Relaxed point defects in Cs3Bi2Cl9 (P-3m1)

Each is one defect in a periodic cell, named by the atoms that it adds and removes. Nearby atoms may have rearranged, and its site needn't be the most stable one. Unless it was free, the lattice is the bulk crystal's, which may come from another functional.

S in place of one Cl atom (Bi8Cl35Cs12S, charge -1), relaxed in r2SCAN+rVV10:
56
Lattice="-7.5477 0 9.3718 -7.5477 0 -9.3718 0 -13.073 0" pbc="T T T"
Bi -7.558 -4.359 -7.581
Cl -9.429 -11.992 -6.19
Cl -5.685 -12.005 -6.218
Cs -7.438 -8.734 -6.211
Cl -9.454 -5.464 -6.201
Cl -5.669 -5.441 -6.195
Cl -7.555 -2.172 -6.201
Cs -3.773 -10.855 -3.291
Cl -7.531 -10.894 -3.183
Cl -9.425 -7.63 -3.182
Cl -5.64 -7.597 -3.176
Cl -3.784 -4.351 -3.177
Cs -7.654 -4.332 -3.171
Cl -9.415 -1.057 -3.163
Cl -5.668 -1.077 -3.182
Cs -11.321 -10.939 -3.118
Cl -11.328 -4.357 -3.139
Bi -7.532 -8.71 -1.798
Bi -3.773 -2.165 -1.802
Bi -11.322 -2.028 -1.663
Cl -3.775 -13.071 -0.001
Cl -5.651 -9.8 0
Cl -1.883 -9.809 0.006
Cl -13.216 -9.73 -0.01
Cl -9.414 -9.742 -0.007
Cs -11.318 -6.536 -0.01
Cl -7.513 -6.539 0.001
Cs -3.773 -6.535 -0.002
Cl -0.039 -6.537 0.001
Cl -13.218 -3.345 -0.002
Cl -9.409 -3.336 -0.014
Cl -5.648 -3.27 -0.002
Cl -1.885 -3.264 -0.012
Cs -15.028 0.001 -0.003
S -11.323 -0.004 0.001
Cs -7.614 0.001 -0.006
Bi -11.32 -11.043 1.654
Bi -3.771 -10.902 1.798
Bi -7.535 -4.36 1.79
Cl -11.314 -8.712 3.127
Cs -11.321 -2.132 3.113
Cl -9.41 -12.011 3.152
Cl -5.663 -11.983 3.188
Cs -7.656 -8.735 3.162
Cl -3.761 -8.715 3.171
Cl -5.642 -5.475 3.164
Cl -9.429 -5.43 3.181
Cl -7.523 -2.171 3.167
Cs -3.776 -2.213 3.282
Cl -7.574 -10.896 6.193
Cl -9.459 -7.597 6.205
Cl -5.675 -7.633 6.177
Cs -7.442 -4.333 6.202
Cl -9.432 -1.082 6.178
Cl -5.689 -1.06 6.216
Bi -7.561 -8.709 7.575
